Relaxed structures from a DFT study of F at the asymmetric 70° grain boundary (10 -6 -4 1)/(8 -6 -2 -9) in hcp Ru

They can include metastable forms and reference structures, such as a clean host or a free molecule. Learned potentials proposed many of the starting structures, and made any amorphous part.

A form of the boundary (F4Ru234), relaxed in r2SCAN:
238
Lattice="9.7382 0 0.0047 4.1066 10.3436 0.0091 1.3286 -5.5098 32.3247" pbc="T T T"
Ru 10.288 10.169 0.025
Ru 3.918 8.474 0.234
Ru 6.54 8.139 0.287
Ru 2.805 6.109 0.534
Ru 9.913 6.447 0.531
Ru 8.797 4.076 0.831
Ru 6.185 4.412 0.788
Ru 5.056 2.047 1.093
Ru 2.436 2.383 1.062
Ru 1.304 0.014 1.35
Ru 8.42 0.348 1.327
Ru 11.41 8.317 1.633
Ru 8.787 8.664 1.592
Ru 5.042 6.624 1.845
Ru 7.666 6.282 1.901
Ru 11.053 4.576 2.137
Ru 3.941 4.236 2.151
Ru 7.311 2.559 2.409
Ru 9.936 2.199 2.483
Ru 6.166 0.204 2.696
Ru 3.549 0.535 2.653
Ru 6.512 8.53 2.934
Ru 3.91 8.85 2.925
Ru 12.524 6.459 3.202
Ru 9.939 6.768 3.19
Ru 8.807 4.403 3.528
Ru 6.194 4.743 3.48
Ru 5.091 2.36 3.755
Ru 2.456 2.714 3.796
Ru 1.299 0.359 4.021
Ru 8.396 0.663 4.034
Ru 8.785 9.019 4.178
Ru 11.336 8.651 4.314
Ru 7.639 6.662 4.471
Ru 5.094 6.993 4.492
Ru 3.951 4.704 4.73
Ru 11.064 4.958 4.828
Ru 9.916 2.595 5.115
Ru 7.281 2.883 5.224
Ru 3.578 0.724 5.362
Ru 6.253 0.437 5.499
Ru 13.622 9.19 5.504
Ru 12.651 6.824 5.715
Ru 8.72 5.018 6.027
Ru 6.937 8.529 5.992
Ru 9.399 7.615 6.116
Ru 6.04 5.165 6.221
Ru 4.792 2.802 6.265
Ru 2.226 2.647 6.621
Ru 1.488 0.189 6.684
Ru 8.705 1.069 6.676
Ru 3.382 4.844 7.154
F 11.238 7.391 7.279
F 13.654 8.013 7.319
Ru 10.482 4.51 7.572
Ru 6.986 -0.801 7.782
Ru 6.57 1.731 7.765
Ru 7.48 6.692 7.885
Ru 3.953 1.352 8.136
Ru 7.772 4.055 8.07
Ru 4.462 -1.283 8.196
Ru 5.195 3.725 8.617
Ru 4.88 6.367 8.557
Ru 5.961 8.782 8.715
Ru 11.088 1.098 8.866
Ru 11.864 6 9.095
Ru 2.547 3.357 9.155
Ru 8.524 0.664 9.29
Ru 12.989 8.406 9.409
Ru 9.658 3.041 9.615
Ru 9.263 5.641 9.572
Ru 5.868 0.273 9.829
Ru 10.381 8.075 9.907
Ru 6.656 5.287 10.087
Ru 7.042 2.641 10.211
Ru 3.243 -0.06 10.347
Ru 7.774 7.687 10.336
Ru 4.041 4.956 10.63
Ru 4.409 2.288 10.704
Ru 10.393 -0.419 10.893
Ru 5.176 7.314 10.967
Ru 11.166 4.571 11.194
Ru 11.532 1.948 11.305
Ru 7.78 -0.795 11.443
Ru 12.279 6.954 11.495
Ru 8.557 4.194 11.719
Ru 8.912 1.564 11.786
Ru 5.151 -1.176 11.984
Ru 9.648 6.56 12.023
Ru 6.276 1.197 12.308
Ru 5.912 3.815 12.264
Ru 2.55 -1.539 12.507
Ru 7.039 6.186 12.55
Ru 3.666 0.829 12.837
Ru 3.296 3.459 12.807
Ru 9.666 -1.904 13.065
Ru 4.409 5.828 13.091
Ru 10.394 3.079 13.343
Ru 10.78 0.456 13.378
Ru 7.033 -2.269 13.589
Ru 11.524 5.458 13.649
Ru 8.159 0.09 13.908
Ru 7.78 2.717 13.87
Ru 8.524 7.705 14.128
Ru 8.903 5.094 14.175
Ru 5.537 -0.27 14.447
Ru 5.162 2.344 14.399
Ru 6.283 4.723 14.709
Ru 5.906 7.334 14.662
Ru 2.542 1.977 14.938
Ru 2.915 -0.641 14.978
Ru 3.659 4.353 15.25
Ru 13.021 6.968 15.2
Ru 10.033 -1.006 15.525
Ru 9.656 1.608 15.477
Ru 10.397 6.599 15.74
Ru 10.777 3.985 15.787
Ru 7.034 1.242 16.01
Ru 7.412 -1.373 16.056
Ru 8.139 3.592 16.328
Ru 7.761 6.207 16.283
Ru 4.776 -1.765 16.598
Ru 4.397 0.849 16.552
Ru 5.14 5.84 16.813
Ru 5.517 3.226 16.861
Ru 2.152 -2.134 17.138
Ru 11.514 0.481 17.089
Ru 12.631 2.856 17.401
Ru 12.259 5.475 17.361
Ru 8.891 0.11 17.63
Ru 9.267 -2.5 17.677
Ru 10.012 2.49 17.94
Ru 9.636 5.104 17.891
Ru 6.649 -2.871 18.21
Ru 6.27 -0.26 18.163
Ru 7.015 4.744 18.43
Ru 7.393 2.117 18.469
Ru 3.649 -0.625 18.69
Ru 8.14 7.103 18.75
Ru 4.779 1.754 18.995
Ru 4.393 4.378 18.961
Ru 10.764 -0.994 19.248
Ru 5.507 6.738 19.273
Ru 11.877 1.374 19.532
Ru 11.508 4.005 19.502
Ru 8.134 -1.353 19.789
Ru 12.623 6.373 19.831
Ru 8.897 3.636 20.031
Ru 9.261 1.018 20.074
Ru 5.525 -1.726 20.315
Ru 10.022 6.01 20.355
Ru 6.616 0.64 20.619
Ru 6.262 3.27 20.552
Ru 2.895 -2.12 20.843
Ru 7.393 5.628 20.896
Ru 3.642 2.886 21.034
Ru 4.007 0.263 21.145
Ru 9.997 -2.48 21.372
Ru 4.781 5.253 21.445
Ru 10.765 2.546 21.635
Ru 11.132 -0.122 21.709
Ru 7.4 -2.853 22.003
Ru 11.93 4.894 21.992
Ru 8.131 2.193 22.128
Ru 8.517 -0.453 22.251
Ru 4.792 -3.241 22.431
Ru 9.305 4.561 22.509
Ru 5.516 1.793 22.724
Ru 5.911 -0.807 22.767
Ru 2.185 -3.572 22.93
Ru 6.649 4.17 23.049
Ru 3.309 -1.166 23.243
Ru 12.627 1.476 23.183
Ru 4.085 3.736 23.473
Ru 9.212 -3.948 23.624
Ru 9.979 1.109 23.722
Ru 10.293 -1.533 23.782
Ru 10.711 6.116 24.143
Ru 11.221 3.482 24.203
Ru 7.402 0.778 24.269
Ru 7.693 -1.858 24.453
Ru 8.603 3.103 24.574
Ru 8.187 5.635 24.557
Ru 4.692 0.324 24.766
F 1.519 -3.18 25.02
F 3.935 -2.557 25.059
Ru 11.791 -0.01 25.185
Ru 12.947 2.186 25.718
Ru 6.468 3.765 25.663
Ru 13.685 4.644 25.655
Ru 9.133 -0.331 26.118
Ru 10.381 2.032 26.074
Ru 5.775 -2.781 26.222
Ru 8.237 -3.695 26.347
Ru 6.453 -0.184 26.311
Ru 2.522 -1.99 26.623
Ru 1.551 -4.356 26.835
Ru 8.921 4.397 26.84
Ru 11.596 4.109 26.976
Ru 7.892 1.951 27.115
Ru 5.257 2.239 27.224
Ru 4.11 -0.125 27.511
Ru 11.222 0.13 27.608
Ru 10.079 -2.159 27.847
Ru 7.534 -1.828 27.868
Ru 3.837 -3.817 28.025
Ru 6.388 -4.185 28.16
Ru 6.777 4.171 28.305
Ru 13.875 4.475 28.317
Ru 12.718 2.119 28.542
Ru 10.082 2.474 28.583
Ru 6.367 0.431 28.81
Ru 8.979 0.09 28.859
Ru 5.235 -1.934 29.149
Ru 2.649 -1.626 29.136
Ru 11.264 -4.017 29.414
Ru 8.662 -3.696 29.405
Ru 9.007 4.63 29.642
Ru 11.625 4.299 29.685
Ru 7.862 2.275 29.93
Ru 5.237 2.635 29.856
Ru 4.12 0.257 30.201
Ru 11.233 0.598 30.188
Ru 7.507 -1.449 30.437
Ru 10.131 -1.79 30.494
Ru 6.386 -3.83 30.747
Ru 3.763 -3.483 30.706
Ru 6.754 4.485 31.012
Ru 13.87 4.82 30.989
Ru 10.118 2.787 31.245
Ru 12.737 2.451 31.276
Ru 6.376 0.758 31.508
Ru 8.989 0.422 31.551
Ru 5.261 -1.613 31.807
Ru 12.368 -1.275 31.805
Ru 11.256 -3.64 32.105
Ru 8.634 -3.306 32.052
Ru 4.885 -5.335 32.314
